Relaxed structures from a DFT study of Cl on O's site next to a vacancy of O in Cu2O (Pn-3m)

They can include metastable forms, forms that only their symmetry keeps from distorting, and reference structures, such as a clean host or a free molecule. Many lattices were held, and may come from another functional. Learned potentials proposed many of the starting structures, and made any amorphous part.

A supercell with the defect (1 Cl, 80 Cu and 38 O atoms, charge +1), relaxed in r2SCAN:
119
Lattice="-8.494 4.247 8.494 8.494 -8.494 4.247 8.494 4.247 8.494" pbc="T T T"
Cu 2.092 -0.015 2.099
O 3.106 -1.133 3.145
Cu 6.448 -6.378 4.16
Cu 4.264 -4.225 4.244
Cu 0.04 0.017 4.245
Cu 2.131 2.115 4.248
Cu 2.064 -2.174 4.257
Cu 4.129 -0.119 4.277
O 1.12 1.028 5.34
O -3.246 1.139 5.349
O 5.262 -3.146 5.351
O 5.155 0.887 5.417
Cu -0.004 2.085 6.347
Cu 8.479 -6.354 6.36
Cu 6.343 -4.234 6.369
Cu -0.021 -2.111 6.39
Cu 8.487 -2.143 6.359
Cu 6.311 -0.102 6.446
Cu -2.166 0.057 6.378
Cu 4.165 2.049 6.437
Cu -4.324 2.232 6.373
Cu 4.154 -2.162 6.456
Cu 2.091 -0.086 6.45
O 7.405 -5.307 7.422
O -1.093 -1.029 7.41
O -1.111 3.136 7.381
O -5.418 3.345 7.353
O 7.476 -1.082 7.469
O 3.178 3.211 7.451
O 7.421 3.183 7.46
O 3.038 -1.204 7.57
Cu 0.023 4.166 8.391
Cu 6.336 -6.345 8.505
Cu 4.19 -4.227 8.51
Cu 8.479 -4.248 8.476
Cu 6.377 -2.129 8.509
Cu 10.589 -2.088 8.497
Cu 4.162 -0.078 8.514
Cu 0.004 -0.032 8.501
Cu 8.526 0.016 8.506
Cu -2.139 2.1 8.496
Cu 2.125 2.112 8.492
Cu 6.344 2.107 8.496
Cu 2.036 -2.235 8.828
O 9.55 -3.193 9.537
O 5.259 1.025 9.516
O 9.598 1.107 9.526
O 5.282 -3.176 9.551
O -3.141 1.033 9.607
O 1.059 1.044 9.551
Cu 0.333 -2.219 10.544
Cu 6.334 -4.262 10.594
Cu 10.621 -4.251 10.594
Cu 2.053 -3.913 10.562
Cu 4.198 -2.13 10.599
Cu 8.485 -2.126 10.598
Cu 12.797 -2.125 10.574
Cu -2.041 -0.068 10.596
Cu 2.104 -0.047 10.597
Cu 6.352 0.001 10.59
Cu 10.656 0.032 10.584
Cu -4.258 2.081 10.622
Cu -0.018 2.095 10.614
Cu 4.249 2.123 10.603
Cu 8.517 2.154 10.584
Cu -2.136 4.239 10.62
Cu 2.193 4.185 10.552
Cu 6.395 4.298 10.581
O -0.925 -1.183 11.543
O 11.742 -1.032 11.622
O 7.472 3.241 11.637
O 7.416 -1.06 11.661
O 3.199 -1.044 11.691
O -1.083 3.162 11.673
O 3.21 3.183 11.704
Cu 10.703 -2.159 12.632
Cu 0.021 -4.214 12.701
Cu 4.205 -4.201 12.716
Cu 12.772 -4.221 12.726
Cu 2.105 -2.121 12.699
Cu 6.372 -2.117 12.745
Cu 0.004 -0.052 12.665
Cu 8.467 -0.015 12.744
Cu 4.203 0.092 12.705
Cu 2.102 2.129 12.734
Cu 6.336 2.239 12.669
Cu -0.033 4.242 12.724
Cu -2.152 2.118 12.755
Cu 4.231 4.297 12.759
Cu -2.265 6.21 12.879
O 9.674 -3.308 13.636
O 13.847 -3.132 13.749
O 5.198 1.25 13.718
O 1.06 -3.158 13.792
O 5.309 -3.182 13.806
O 1.016 1.043 13.753
O 1.003 5.356 13.758
O 9.505 1.025 13.85
Cu 8.64 -2.236 14.712
Cu 12.776 -2.103 14.834
Cu 2.087 0.01 14.844
Cu 6.25 0.183 14.777
Cu 4.154 2.263 14.841
Cu 4.246 -2.111 14.861
Cu 10.609 -0.007 14.89
Cu 2.066 4.322 14.859
Cu -0.013 6.405 14.867
O 3.162 -1.052 15.902
O 11.69 -1.079 15.911
Cl 7.536 -0.969 16.045
O 3.119 3.285 15.959
Cu 2.109 6.462 16.935
Cu 10.608 -2.1 16.98
Cu 4.239 -0.006 16.962
Cu 6.389 2.131 16.981
Cu 4.24 4.291 17.016
Cu 8.854 0.316 17.383
O 5.348 1.023 18.009
Cu 6.399 0.002 19.115
